Relaxed structures from a DFT study of N on Al's site in AlN (P63mc)

They can include metastable forms and reference structures, such as a clean host or a free molecule. Learned potentials proposed many of the starting structures, and made any amorphous part.

A periodic cell (Al79N81), relaxed in HSE06:
160
Lattice="-12.4285 0 0 6.2142 -5.3817 9.9579 -1.5536 13.4542 0" pbc="T T T"
Al -12.422 1.68 0.03
Al -9.255 1.759 0.037
Al -6.186 1.818 0.003
Al -3.102 1.786 -0.001
Al -1.533 4.445 0
Al -10.863 4.459 0.003
Al -4.655 4.483 0.002
Al -3.115 7.144 0
Al -12.437 7.166 -0.001
Al -10.974 9.921 0.031
Al -7.797 9.887 0.005
Al -9.338 12.636 0.043
Al -6.249 12.564 0
N -11.658 13.001 0.296
N -10.717 -0.806 1.627
N -7.721 -0.877 1.928
N -4.654 -0.89 1.907
N -1.563 -0.882 1.875
N -9.278 1.826 1.921
N -6.195 1.809 1.906
N -3.1 1.799 1.903
N 0.018 1.775 1.91
N -10.868 4.482 1.902
N -7.758 4.496 1.896
N -4.654 4.488 1.902
N -1.545 4.473 1.902
N -9.329 7.187 1.894
N -6.216 7.178 1.896
N -3.107 7.166 1.902
N -0.002 7.172 1.899
N -1.55 9.848 1.876
N -10.884 9.889 1.911
N -7.769 9.873 1.905
N -4.662 9.865 1.892
Al -1.525 11.676 2.267
Al -10.829 0.946 2.477
Al -7.737 0.914 2.516
Al -4.649 0.901 2.498
Al -1.554 0.892 2.488
Al -9.306 3.612 2.5
Al -6.205 3.601 2.499
Al -3.106 3.59 2.498
Al 0.007 3.584 2.489
Al -10.878 6.28 2.487
Al -7.772 6.289 2.482
Al -4.663 6.281 2.491
Al -1.555 6.273 2.49
Al -9.321 8.977 2.489
Al -6.213 8.971 2.484
Al -3.108 8.969 2.476
Al -0.008 8.967 2.482
Al -10.811 11.674 2.481
Al -7.741 11.659 2.508
Al -4.651 11.658 2.478
N 0.05 -1.763 4.253
N -9.315 -1.779 4.366
N -6.2 -1.804 4.412
N -3.095 -1.8 4.386
N -7.752 0.9 4.407
N -4.654 0.897 4.4
N -1.553 0.903 4.386
N 1.567 0.891 4.362
N -9.323 3.59 4.393
N -6.209 3.596 4.401
N -3.116 3.596 4.404
N -0.003 3.586 4.389
N -7.781 6.278 4.375
N -4.668 6.285 4.392
N -1.563 6.28 4.393
N 1.544 6.279 4.385
N -9.316 8.976 4.391
N -6.213 8.965 4.387
N -3.104 8.976 4.384
N 0.007 8.97 4.377
Al -1.524 -0.903 4.929
Al -1.541 9.895 4.92
Al -7.751 -0.897 4.986
Al -4.644 -0.9 4.988
Al 1.561 -0.895 4.965
Al -9.311 1.797 4.981
Al -6.202 1.802 4.993
Al -3.105 1.8 4.988
Al 0.004 1.792 4.97
Al -7.772 4.49 4.988
Al -4.665 4.503 5.002
Al -1.557 4.488 4.986
Al 1.551 4.487 4.982
Al -9.33 7.174 4.981
Al -6.234 7.168 4.971
Al -3.117 7.181 4.984
Al -0.008 7.178 4.977
Al -7.755 9.853 4.999
Al -4.662 9.859 4.981
Al 1.556 9.869 4.968
N 0.005 -3.568 6.834
N -1.545 -0.906 6.849
N -6.186 -3.623 6.922
N -3.123 -3.612 6.896
N 3.112 -3.585 6.867
N -7.751 -0.916 6.887
N -4.652 -0.905 6.889
N 1.559 -0.9 6.861
N -6.21 1.793 6.889
N -3.113 1.808 6.892
N 0 1.79 6.87
N 3.106 1.778 6.874
N -7.781 4.467 6.87
N -4.679 4.524 6.925
N -1.568 4.49 6.888
N 1.54 4.48 6.879
N -9.348 7.174 6.865
N -6.261 7.151 6.86
N -3.143 7.179 6.897
N -0.025 7.18 6.875
Al -6.196 -1.822 7.482
Al -3.098 -1.81 7.465
Al 0.005 -1.79 7.461
Al 3.112 -1.799 7.468
Al -7.765 0.886 7.47
Al -4.661 0.892 7.476
Al -1.558 0.894 7.456
Al 1.552 0.893 7.467
Al -6.235 3.592 7.478
Al -3.127 3.609 7.484
Al -0.014 3.588 7.47
Al 3.096 3.58 7.472
Al -7.809 6.258 7.537
Al -4.731 6.331 7.491
Al -1.579 6.287 7.477
Al 1.534 6.277 7.471
Al -6.203 8.885 7.491
Al -3.089 8.983 7.455
Al -0.003 8.976 7.451
Al 3.102 8.951 7.47
N -1.5 -4.45 9.349
N 4.478 6.174 9.343
N 1.556 -4.476 9.358
N 4.65 -4.502 9.366
N -6.178 -1.881 9.386
N -3.1 -1.826 9.369
N 0.005 -1.78 9.36
N 3.111 -1.801 9.367
N -4.667 0.88 9.374
N -1.576 0.906 9.36
N 1.538 0.883 9.364
N 4.665 0.862 9.37
N 3.063 3.527 9.364
N -6.239 3.577 9.372
N -0.038 3.587 9.369
N -3.173 3.651 9.386
N -1.611 6.3 9.378
N 1.476 6.272 9.364
N -4.562 -4.698 9.473
N -4.804 6.466 9.472
Al 1.537 4.478 9.943
Al 4.61 4.479 9.921
Al 3.077 7.136 9.919
Al -1.556 -0.893 9.954
Al -3.132 1.819 9.952
Al -0.012 1.794 9.952

A periodic cell (Al79N81, charge +2), relaxed in HSE06:
160
Lattice="-12.4285 0 0 6.2142 -5.3817 9.9579 -1.5536 13.4542 0" pbc="T T T"
Al -12.469 1.743 0.024
Al -9.28 1.746 0.024
Al -6.198 1.81 0.004
Al -3.124 1.805 0.004
Al -10.873 4.465 0.007
Al -4.658 4.498 0.002
Al -1.549 4.465 0.001
Al -12.427 7.146 0.004
Al -6.219 7.179 0
Al -10.936 9.854 0.027
Al -7.778 9.873 0.005
Al -4.652 9.869 0.003
Al -1.492 9.853 0.026
N -12.428 12.557 0.011
Al -9.335 12.616 0.023
Al -3.094 12.614 0.023
N -12.428 12.556 1.556
N -7.767 -0.888 1.893
N -4.661 -0.898 1.893
N -1.555 -0.889 1.893
N -9.313 1.787 1.894
N -6.212 1.797 1.902
N -3.109 1.795 1.901
N -0.008 1.785 1.894
N -10.874 4.477 1.904
N -7.771 4.479 1.895
N -4.66 4.486 1.9
N -1.552 4.478 1.9
N -9.327 7.179 1.896
N -6.216 7.176 1.903
N -3.1 7.179 1.896
N 0 7.168 1.903
N -10.883 9.861 1.898
N -7.773 9.869 1.9
N -4.655 9.867 1.899
N -1.545 9.861 1.897
Al -10.875 0.928 2.427
Al -10.847 11.645 2.425
Al -1.582 11.645 2.425
Al -7.753 0.905 2.506
Al -4.661 0.898 2.494
Al -1.569 0.905 2.507
Al -9.318 3.594 2.495
Al -6.212 3.595 2.495
Al -3.111 3.591 2.496
Al -0.002 3.593 2.494
Al -10.873 6.274 2.495
Al -7.774 6.276 2.478
Al -4.656 6.279 2.48
Al -1.555 6.273 2.496
Al 0 8.949 2.505
Al -9.315 8.962 2.494
Al -6.215 8.973 2.481
Al -3.113 8.962 2.495
Al -7.76 11.657 2.491
Al -4.669 11.656 2.491
N -9.346 -1.779 4.32
N 0.023 -1.778 4.32
N 1.555 0.87 4.321
N -6.218 -1.798 4.391
N -3.104 -1.798 4.391
N -7.766 0.896 4.391
N -4.661 0.895 4.392
N -1.558 0.897 4.392
N -9.319 3.583 4.395
N -6.215 3.593 4.403
N -3.112 3.59 4.4
N 0.002 3.581 4.389
N -7.776 6.275 4.382
N -4.654 6.28 4.384
N -1.556 6.278 4.401
N 1.556 6.278 4.401
N -9.322 8.971 4.398
N -6.215 8.976 4.382
N -3.106 8.972 4.399
N 0 8.965 4.391
Al -6.215 7.175 4.919
Al -7.773 -0.899 4.965
Al -4.661 -0.897 4.981
Al -1.549 -0.897 4.966
Al 1.554 -0.895 4.976
Al -9.323 1.787 4.968
Al -6.211 1.794 4.982
Al -3.112 1.797 4.987
Al 0.002 1.786 4.966
Al -7.769 4.488 4.984
Al -4.661 4.492 4.984
Al -1.553 4.48 4.984
Al 1.553 4.481 4.982
Al -9.32 7.172 4.984
Al -3.109 7.173 4.984
Al 0 7.17 4.988
Al -7.764 9.863 4.981
Al -4.665 9.863 4.981
Al -1.548 9.874 4.961
Al 1.548 9.873 4.96
N -6.215 7.174 6.814
N -6.195 -3.611 6.906
N -3.126 -3.611 6.906
N -0.001 -3.578 6.863
N 3.108 -3.581 6.862
N -7.767 -0.912 6.869
N -4.661 -0.904 6.881
N -1.556 -0.907 6.871
N 1.555 -0.893 6.866
N -6.214 1.793 6.881
N -3.112 1.802 6.889
N 0.005 1.788 6.868
N 3.107 1.796 6.872
N -7.76 4.51 6.91
N -4.669 4.512 6.911
N -1.555 4.484 6.885
N 1.556 4.484 6.884
N -9.297 7.169 6.911
N -3.131 7.17 6.912
N 0 7.173 6.894
Al -7.716 6.308 7.433
Al -4.712 6.309 7.434
Al -6.214 8.907 7.432
Al -6.209 -1.805 7.464
Al -3.113 -1.804 7.463
Al 0.002 -1.788 7.469
Al 3.105 -1.792 7.469
Al -7.768 0.888 7.459
Al -4.661 0.891 7.468
Al -1.555 0.896 7.46
Al 1.555 0.901 7.471
Al -6.214 3.578 7.466
Al -3.111 3.598 7.469
Al 0 3.584 7.465
Al 3.111 3.595 7.464
Al -1.561 6.275 7.469
Al 1.561 6.274 7.468
Al -3.098 8.977 7.459
Al -0.001 8.975 7.458
Al 3.098 8.975 7.459
N -1.538 -4.476 9.36
N 1.552 -4.484 9.361
N 4.645 -4.478 9.36
N -6.191 -1.858 9.371
N -3.13 -1.857 9.369
N 0.001 -1.785 9.365
N 3.105 -1.793 9.365
N -4.66 0.878 9.37
N -1.567 0.899 9.365
N 1.561 0.916 9.369
N 4.666 0.88 9.362
N -6.213 3.567 9.367
N -3.148 3.64 9.375
N -0.003 3.6 9.371
N 3.149 3.638 9.37
N -1.603 6.289 9.374
N 1.602 6.287 9.374
N -4.661 -4.822 9.463
N -7.478 6.444 9.464
N -4.95 6.445 9.464
Al -1.563 -0.906 9.955
Al -3.121 1.803 9.954
Al 3.124 1.803 9.955
Al -0.001 7.18 9.953

A periodic cell (Al79N81, charge +3, net moment 1 μB), relaxed in HSE06:
160
Lattice="-12.4285 0 0 6.2142 -5.3817 9.9579 -1.5536 13.4542 0" pbc="T T T"
Al -6.224 1.796 0.008
Al -3.097 1.798 0.008
Al -4.662 4.484 0.007
Al -6.211 7.175 0.002
Al -3.113 7.168 -0.001
Al -6.214 12.557 0.005
N -12.43 12.271 1.804
N -7.781 -0.899 1.903
N -4.659 -0.888 1.906
N -1.541 -0.896 1.903
N -6.267 1.789 1.914
N -3.053 1.791 1.914
N -10.875 4.541 1.896
N -7.772 4.471 1.89
N -4.661 4.469 1.903
N -1.548 4.473 1.891
N -9.308 7.176 1.893
N -6.208 7.17 1.899
N -3.116 7.16 1.894
N -0.01 7.179 1.896
N -10.866 9.837 1.895
N -1.57 9.837 1.892
N -7.761 9.871 1.899
N -4.661 9.867 1.897
N -9.681 1.76 2.016
N 0.358 1.762 2.016
Al -7.76 0.837 2.534
Al -1.56 0.839 2.535
Al -4.66 0.897 2.489
Al -6.215 3.588 2.499
Al -3.105 3.591 2.5
Al -9.339 3.739 2.522
Al 0.017 3.741 2.523
Al -10.874 6.341 2.493
Al -7.758 6.293 2.489
Al -4.663 6.27 2.496
Al -1.562 6.295 2.49
Al -3.126 8.949 2.488
Al -9.3 8.962 2.486
Al -6.211 8.968 2.492
Al -0.006 8.966 2.487
Al -10.821 11.6 2.495
Al -1.611 11.598 2.494
Al -7.753 11.654 2.491
Al -4.673 11.652 2.49
N -10.876 1.509 2.653
N 1.552 1.226 3.929
N -9.305 -1.797 4.386
N -6.215 -1.787 4.393
N -3.105 -1.789 4.392
N -0.018 -1.798 4.386
N -7.773 0.894 4.389
N -4.66 0.9 4.384
N -1.548 0.895 4.391
N -9.319 3.633 4.379
N -6.218 3.587 4.388
N -3.101 3.59 4.39
N -0.005 3.637 4.382
N -7.767 6.286 4.386
N -4.66 6.275 4.393
N -1.557 6.294 4.388
N 1.554 6.303 4.39
N -9.311 8.973 4.389
N -6.213 8.973 4.397
N -3.118 8.968 4.389
N -0.002 8.985 4.395
Al 1.552 -1.138 5.02
Al -7.751 -0.904 5.004
Al -4.66 -0.895 4.984
Al -1.571 -0.903 5.005
Al -6.196 1.803 4.984
Al -3.124 1.805 4.985
Al -9.233 1.872 4.952
Al -0.09 1.876 4.954
Al -7.743 4.512 4.989
Al -4.66 4.485 4.98
Al -1.579 4.52 4.995
Al 1.553 4.531 5.005
Al -9.314 7.186 4.987
Al -6.21 7.176 4.975
Al -3.115 7.178 4.987
Al -0.005 7.186 4.99
Al -1.575 9.826 4.995
Al 1.571 9.828 4.994
Al -7.763 9.869 4.982
Al -4.664 9.868 4.983
N 1.553 -0.886 6.841
N 0.023 1.788 6.816
N 3.083 1.783 6.814
N -6.213 -3.584 6.892
N -3.108 -3.586 6.893
N -0.005 -3.587 6.896
N 3.111 -3.586 6.895
N -7.765 -0.899 6.89
N -4.66 -0.894 6.889
N -1.556 -0.898 6.891
N -6.22 1.791 6.872
N -3.099 1.792 6.873
N -7.773 4.473 6.872
N -4.658 4.473 6.872
N -1.55 4.487 6.881
N 1.553 4.493 6.882
N -9.323 7.186 6.889
N -6.215 7.158 6.875
N -3.104 7.183 6.89
N -0.001 7.183 6.888
Al -6.215 8.949 7.426
Al -6.206 -1.793 7.474
Al -3.115 -1.794 7.474
Al -0.016 -1.798 7.484
Al 3.121 -1.798 7.483
Al -7.769 0.899 7.462
Al -4.66 0.905 7.467
Al -1.552 0.899 7.463
Al 1.552 0.902 7.468
Al -6.213 3.587 7.466
Al -3.105 3.588 7.469
Al 0.003 3.596 7.467
Al 3.1 3.59 7.463
Al -7.777 6.267 7.454
Al -4.653 6.264 7.451
Al -1.552 6.283 7.478
Al 1.552 6.289 7.479
Al -3.118 8.968 7.486
Al -0.001 8.969 7.487
Al 3.117 8.971 7.486
N -4.662 -4.533 9.341
N -7.784 6.257 9.349
N -4.647 6.258 9.348
N -1.593 -4.471 9.427
N 1.554 -4.475 9.393
N 4.699 -4.47 9.426
N -6.203 -1.806 9.399
N -3.119 -1.806 9.399
N 0.002 -1.795 9.371
N 3.105 -1.793 9.371
N -4.66 0.907 9.364
N -1.546 0.895 9.358
N 1.551 0.888 9.351
N 4.655 0.895 9.357
N -6.216 3.585 9.363
N -3.099 3.585 9.364
N 0.001 3.58 9.358
N 3.099 3.57 9.354
N -1.553 6.286 9.377
N 1.555 6.284 9.378
Al -6.144 -3.599 9.898
Al -3.179 -3.601 9.897
Al -4.661 -0.867 9.949
Al -1.55 -0.895 9.944
Al 4.657 -0.894 9.945
Al -6.219 1.798 9.95
Al -3.1 1.799 9.949
Al -4.656 4.467 9.945
Al 4.653 4.464 9.943
Al -6.215 7.124 9.871
Al -1.55 4.483 9.953
Al 1.552 4.48 9.952
Al -3.114 7.161 9.951
Al 3.113 7.162 9.952

A periodic cell (Al79N81, charge -4), relaxed in HSE06:
160
Lattice="-12.4285 0 0 6.2142 -5.3817 9.9579 -1.5536 13.4542 0" pbc="T T T"
Al -6.192 1.803 0.009
Al -1.513 4.473 0.006
Al -1.537 9.903 0.003
Al -6.222 12.57 0.006
Al -3.18 12.52 0.102
Al -13.101 13.127 0.147
N -0.723 0.712 0.416
N -7.792 -0.882 1.901
N -4.685 -0.9 1.909
N -10.977 -0.826 1.935
N -9.29 1.802 1.92
N -6.186 1.798 1.912
N -3.094 1.793 1.873
N -10.852 4.505 1.913
N -7.758 4.479 1.895
N -4.648 4.483 1.895
N -1.55 4.496 1.92
N -9.311 7.18 1.896
N -6.221 7.158 1.875
N -3.115 7.175 1.893
N 0 7.17 1.906
N -4.7 9.822 1.899
N -10.893 9.862 1.902
N -7.779 9.868 1.884
N -1.549 9.851 1.91
N -1.637 -1.066 2.027
Al -1.415 0.873 2.223
Al -10.945 11.694 2.402
Al -7.749 0.905 2.49
Al -4.622 0.895 2.494
Al -9.323 3.586 2.493
Al -6.202 3.587 2.486
Al -3.081 3.568 2.488
Al -10.866 6.282 2.483
Al -7.769 6.268 2.472
Al -4.66 6.274 2.476
Al -1.561 6.28 2.492
Al -6.241 8.945 2.475
Al -9.333 8.98 2.472
Al -3.117 8.971 2.475
Al -0.004 8.963 2.489
Al -4.728 11.606 2.541
Al -1.591 11.639 2.546
Al -7.8 11.668 2.474
Al -10.815 0.925 2.623
N 0.085 1.855 2.65
Al 0.02 3.637 2.553
N -9.332 -1.808 4.345
N -6.228 -1.795 4.37
N -3.159 -1.825 4.418
N 0 -1.815 4.438
N -1.623 0.845 4.415
N -7.741 0.903 4.395
N -4.667 0.897 4.391
N -9.317 3.593 4.405
N -6.212 3.59 4.389
N -3.108 3.59 4.393
N -7.769 6.269 4.363
N -4.663 6.276 4.37
N -1.574 6.308 4.395
N 1.563 6.303 4.383
N -9.318 8.973 4.369
N -6.226 8.951 4.367
N -3.114 8.97 4.371
N -0.006 8.962 4.391
N 1.67 0.845 4.52
N -0.002 3.735 4.486
Al -0.01 1.803 4.654
Al -7.785 -0.903 4.961
Al -4.679 -0.898 4.992
Al -1.584 -0.899 4.963
Al 1.566 -0.924 5.011
Al -9.28 1.799 5.03
Al -6.2 1.792 4.989
Al -3.092 1.774 4.976
Al -7.764 4.487 4.985
Al -4.658 4.486 4.986
Al -1.572 4.517 5.012
Al 1.567 4.518 5.016
Al -9.313 7.182 4.963
Al -6.22 7.161 4.972
Al -3.125 7.188 4.989
Al -0.001 7.172 4.985
Al -7.765 9.871 4.974
Al -4.671 9.855 4.972
Al -1.563 9.853 4.995
Al 1.554 9.869 4.958
N -6.194 -3.589 6.848
N -3.076 -3.573 6.829
N 0.003 1.803 6.819
N -9.318 7.167 6.837
N -6.227 7.154 6.832
N 0.002 -3.601 6.885
N 3.112 -3.592 6.858
N -7.777 -0.904 6.85
N -4.656 -0.897 6.87
N -1.553 -0.913 6.884
N 1.56 -0.921 6.906
N -6.21 1.788 6.89
N -3.121 1.802 6.886
N 3.137 1.809 6.919
N -7.762 4.483 6.879
N -4.672 4.485 6.87
N -1.58 4.506 6.908
N 1.575 4.502 6.91
N -3.12 7.191 6.876
N 0 7.172 6.884
Al -1.534 0.905 7.401
Al 1.538 0.91 7.409
Al -0.005 3.573 7.416
Al 3.144 8.968 7.448
Al -6.21 -1.811 7.536
Al -3.111 -1.803 7.468
Al -0.004 -1.802 7.468
Al 3.124 -1.801 7.477
Al -7.755 0.874 7.496
Al -4.655 0.882 7.49
Al -6.21 3.588 7.478
Al -3.126 3.592 7.484
Al 3.119 3.599 7.497
Al -7.766 6.29 7.482
Al -4.687 6.298 7.546
Al -1.574 6.296 7.493
Al 1.568 6.295 7.499
Al -6.175 8.965 7.461
Al -3.124 8.975 7.499
Al 0.007 8.97 7.471
N -4.335 -4.581 9.197
N 4.458 -4.589 9.266
N -6.216 -1.598 9.321
N -1.543 0.888 9.341
N 1.551 0.908 9.345
N -0.015 3.578 9.345
N -7.854 6.267 9.348
N -1.483 -4.463 9.386
N 1.544 -4.473 9.363
N -3.087 -1.783 9.371
N 0.013 -1.785 9.374
N 3.108 -1.771 9.37
N -4.636 0.917 9.384
N 4.64 0.922 9.387
N -6.22 3.576 9.373
N -3.094 3.556 9.378
N 3.105 3.6 9.393
N -4.538 6.177 9.353
N 1.502 6.242 9.39
N -1.542 6.297 9.382
Al 3.097 -3.564 9.944
Al -1.551 -0.897 9.94
Al 1.564 -0.881 9.942
Al -3.089 1.782 9.944
Al -0.006 1.79 9.919
Al 3.101 1.803 9.946
Al -4.655 4.492 9.945
Al -1.564 4.496 9.931
Al -3.154 7.181 9.939
Al -3.088 -3.599 9.952
Al -4.685 -0.925 9.951
Al -6.211 1.78 9.954
Al 1.528 4.469 9.955

A periodic cell (Al79N81, charge -3, net moment 1 μB), relaxed in HSE06:
160
Lattice="-12.4285 0 0 6.2142 -5.3817 9.9579 -1.5536 13.4542 0" pbc="T T T"
Al -9.334 1.773 0.001
Al -12.463 7.107 0.01
Al -9.321 7.152 0.003
Al -10.955 9.706 0.018
Al -7.806 9.89 0.009
Al -6.206 12.567 0.01
Al -9.167 12.755 0.16
N -10.791 12.016 0.252
N -4.633 -0.891 1.909
N -1.562 -0.892 1.903
N -9.29 1.809 1.915
N -6.183 1.829 1.898
N -3.099 1.795 1.896
N -0.006 1.811 1.904
N -10.873 4.479 1.904
N -7.752 4.493 1.889
N -4.65 4.495 1.884
N -1.562 4.481 1.897
N -0.015 7.141 1.912
N -9.319 7.16 1.898
N -6.212 7.182 1.885
N -3.113 7.165 1.894
N -10.892 9.772 1.898
N -1.558 9.842 1.905
N -7.777 9.878 1.907
N -4.661 9.871 1.898
N -7.614 -0.8 2.041
Al -10.869 11.694 2.199
N -10.898 -0.876 2.481
Al -10.868 0.923 2.493
Al -4.651 0.901 2.49
Al -1.535 0.891 2.483
Al -9.311 3.592 2.484
Al -6.203 3.605 2.479
Al -3.104 3.582 2.477
Al -0.004 3.586 2.487
Al -10.877 6.27 2.491
Al -7.764 6.279 2.477
Al -4.663 6.283 2.48
Al -1.567 6.266 2.492
Al -9.33 8.962 2.497
Al -6.217 8.979 2.475
Al -3.107 8.966 2.478
Al -0.016 8.951 2.504
Al -7.72 11.668 2.549
Al -4.643 11.667 2.492
Al -1.565 11.65 2.487
Al -7.74 0.952 2.553
N -9.227 -1.847 4.362
N -6.17 -1.804 4.429
N -3.112 -1.791 4.392
N -0.081 -1.848 4.421
N -7.759 0.929 4.438
N -4.656 0.898 4.396
N -1.55 0.9 4.396
N 1.561 1.007 4.428
N -9.313 3.616 4.388
N -6.215 3.586 4.37
N -3.104 3.583 4.377
N -0.013 3.612 4.397
N -7.768 6.276 4.365
N -4.669 6.273 4.381
N -1.565 6.277 4.393
N 1.549 6.278 4.39
N -9.306 8.947 4.384
N -6.212 8.974 4.363
N -3.118 8.952 4.377
N -0.005 8.955 4.4
Al 1.582 -0.908 4.581
Al -7.762 -0.912 4.952
Al -4.646 -0.9 5.005
Al -1.557 -0.905 4.992
Al -9.317 1.824 5.005
Al -6.205 1.8 4.997
Al -3.101 1.791 4.981
Al 0.002 1.811 4.99
Al -7.76 4.495 4.982
Al -4.666 4.468 4.952
Al -1.563 4.491 4.988
Al 1.555 4.488 4.984
Al -9.317 7.169 4.984
Al -6.234 7.19 4.962
Al -3.117 7.178 4.973
Al -0.003 7.173 4.989
Al -7.765 9.857 4.989
Al -4.661 9.866 4.975
Al -1.564 9.854 4.985
Al 1.569 9.874 4.959
N 1.561 -0.891 6.799
N -4.675 4.444 6.821
N -6.245 7.196 6.826
N -6.224 -3.594 6.865
N -3.094 -3.588 6.856
N 0.007 -3.599 6.879
N 3.108 -3.605 6.873
N -7.754 -0.898 6.87
N -4.651 -0.903 6.9
N -1.563 -0.89 6.889
N -6.206 1.78 6.886
N -3.111 1.793 6.882
N -0.015 1.813 6.891
N 3.117 1.811 6.897
N -7.759 4.476 6.862
N -1.571 4.496 6.893
N 1.55 4.488 6.886
N -9.328 7.174 6.863
N -3.124 7.184 6.87
N -0.013 7.166 6.887
Al 0.033 -1.775 7.402
Al 3.089 -1.786 7.397
Al 1.555 0.874 7.41
Al -4.714 6.268 7.352
Al -6.217 -1.812 7.478
Al -3.102 -1.813 7.494
Al -7.771 0.884 7.461
Al -4.661 0.886 7.482
Al -1.555 0.898 7.47
Al -6.228 3.577 7.48
Al -3.13 3.592 7.474
Al -0.008 3.601 7.48
Al 3.116 3.602 7.491
Al -7.758 6.282 7.542
Al -1.582 6.295 7.49
Al 1.563 6.286 7.484
Al -6.215 8.967 7.527
Al -3.108 8.983 7.472
Al 0.006 8.969 7.464
Al 3.113 8.961 7.469
N -4.869 5.914 9.119
N -4.645 -4.278 9.313
N 0.022 -1.759 9.335
N 3.097 -1.801 9.34
N 1.541 0.899 9.341
N 4.48 6.158 9.327
N 1.56 -4.476 9.372
N 4.659 -4.485 9.367
N -1.492 -4.394 9.356
N -6.239 -1.773 9.375
N -3.073 -1.765 9.384
N -4.664 0.876 9.381
N -1.547 0.906 9.368
N 4.63 0.862 9.365
N -6.287 3.466 9.367
N 3.07 3.548 9.38
N -3.114 3.553 9.371
N -0.023 3.612 9.378
N -1.569 6.314 9.388
N 1.515 6.29 9.374
Al -6.178 -3.611 9.944
Al 3.124 -3.59 9.943
Al 0.037 -3.526 9.946
Al -1.534 -0.89 9.942
Al 1.565 -0.885 9.924
Al 4.642 -0.918 9.944
Al 0.003 1.808 9.937
Al 3.091 1.779 9.941
Al 4.643 4.49 9.949
Al 3.139 7.156 9.949
Al -4.658 -0.932 9.952
Al 1.556 4.501 9.951

A periodic cell (Al79N81, charge -2, net moment 2 μB), relaxed in HSE06:
160
Lattice="-12.4285 0 0 6.2142 -5.3817 9.9579 -1.5536 13.4542 0" pbc="T T T"
Al -12.394 1.784 0.006
Al -9.347 1.775 -0.001
Al -10.874 4.462 -0.001
Al -12.421 7.167 0.002
Al -9.317 7.157 0.007
Al -1.564 9.766 0.02
Al -10.868 9.896 0.003
Al -4.671 9.871 -0.001
Al -9.357 12.542 -0.001
Al -6.227 12.563 0.006
Al -3.192 12.599 0.023
N -13.286 12.064 0.18
N -7.747 -0.895 1.912
N -4.65 -0.895 1.905
N -1.565 -0.896 1.897
N -9.306 1.808 1.914
N -6.208 1.793 1.899
N -3.102 1.796 1.896
N -0.004 1.802 1.918
N -10.876 4.484 1.908
N -7.754 4.489 1.901
N -4.659 4.484 1.883
N -1.562 4.492 1.897
N -9.318 7.163 1.91
N -6.21 7.177 1.888
N -3.114 7.175 1.886
N 0 7.177 1.903
N -10.872 9.857 1.913
N -7.768 9.866 1.901
N -4.661 9.87 1.896
N -1.56 9.852 1.893
Al -10.861 0.931 2.536
Al -7.772 0.891 2.491
Al -4.656 0.898 2.487
Al -1.542 0.899 2.498
Al -9.313 3.589 2.484
Al -6.208 3.583 2.479
Al -3.107 3.589 2.483
Al -0.008 3.589 2.489
Al -10.878 6.275 2.489
Al -7.759 6.278 2.486
Al -4.661 6.275 2.478
Al -1.559 6.282 2.482
Al -9.324 8.967 2.486
Al -6.215 8.972 2.481
Al -3.111 8.969 2.492
Al 0.006 8.98 2.499
Al -10.838 11.654 2.536
Al -7.762 11.665 2.492
Al -4.657 11.661 2.504
Al -1.514 11.682 2.466
N -10.823 -0.868 2.587
N -6.189 -1.794 4.391
N -3.117 -1.793 4.393
N -0.083 -1.843 4.416
N -7.762 0.898 4.401
N -4.657 0.896 4.392
N -1.557 0.899 4.4
N -9.312 3.611 4.389
N -6.209 3.582 4.378
N -3.11 3.588 4.383
N -0.019 3.613 4.395
N -7.756 6.279 4.392
N -4.661 6.273 4.371
N -1.561 6.283 4.381
N 1.547 6.279 4.389
N -9.31 8.949 4.384
N -6.209 8.97 4.375
N -3.116 8.955 4.378
N -0.002 8.968 4.397
N -9.214 -1.856 4.463
N 1.552 1.021 4.464
Al 1.565 -0.892 4.665
Al -7.738 -0.904 5.006
Al -4.654 -0.901 4.992
Al -1.56 -0.906 4.996
Al -9.309 1.816 4.998
Al -6.211 1.791 4.98
Al -3.107 1.796 4.985
Al -0.012 1.82 5.002
Al -7.758 4.482 4.963
Al -4.662 4.485 4.977
Al -1.567 4.497 4.985
Al 1.549 4.483 4.975
Al -9.322 7.171 4.963
Al -6.198 7.185 4.979
Al -3.115 7.175 4.979
Al -0.01 7.177 4.98
Al 1.571 9.845 5.002
Al -7.764 9.864 4.976
Al -4.657 9.866 4.981
Al -1.569 9.86 4.992
N 1.554 -0.898 6.801
N -6.223 -3.592 6.859
N -3.094 -3.588 6.86
N 0 -3.603 6.89
N 3.107 -3.612 6.898
N -7.746 -0.891 6.901
N -4.657 -0.904 6.893
N -1.565 -0.891 6.893
N -6.208 1.792 6.882
N -3.113 1.796 6.884
N -0.02 1.808 6.899
N 3.124 1.802 6.895
N -7.767 4.476 6.863
N -4.669 4.476 6.856
N -1.568 4.491 6.887
N 1.549 4.484 6.879
N -9.329 7.17 6.862
N -6.207 7.179 6.867
N -3.107 7.183 6.857
N -0.008 7.169 6.877
Al 0.021 -1.785 7.418
Al 3.09 -1.784 7.41
Al 1.55 0.872 7.407
Al -7.753 6.285 7.364
Al -6.208 -1.813 7.494
Al -3.104 -1.811 7.493
Al -7.761 0.895 7.476
Al -4.658 0.889 7.477
Al -1.561 0.896 7.477
Al -6.206 3.589 7.465
Al -3.124 3.595 7.489
Al -0.013 3.595 7.477
Al 3.103 3.586 7.464
Al -4.657 6.28 7.525
Al -1.576 6.287 7.487
Al 1.543 6.28 7.461
Al -6.207 8.975 7.525
Al -3.115 8.965 7.479
Al -0.005 8.964 7.475
Al 3.117 8.969 7.469
N -4.663 -4.28 9.313
N 0.008 -1.796 9.348
N 3.102 -1.788 9.343
N 1.545 0.89 9.34
N -4.489 6.17 9.312
N 4.49 6.176 9.273
N -1.547 -4.483 9.374
N 1.557 -4.482 9.375
N 4.658 -4.482 9.369
N -6.241 -1.769 9.387
N -3.081 -1.769 9.386
N -4.661 0.886 9.377
N -1.547 0.895 9.375
N 4.657 0.907 9.376
N -3.1 3.544 9.382
N -6.217 3.575 9.364
N -0.005 3.595 9.374
N 3.083 3.569 9.363
N -1.528 6.286 9.378
N 1.531 6.281 9.361
Al -0.008 -3.589 9.947
Al 3.108 -3.572 9.944
Al 1.551 -0.901 9.929
Al 4.649 -0.892 9.948
Al 0.002 1.795 9.94
Al 3.088 1.777 9.941
Al -1.537 -0.899 9.95
Al -1.574 4.494 9.954
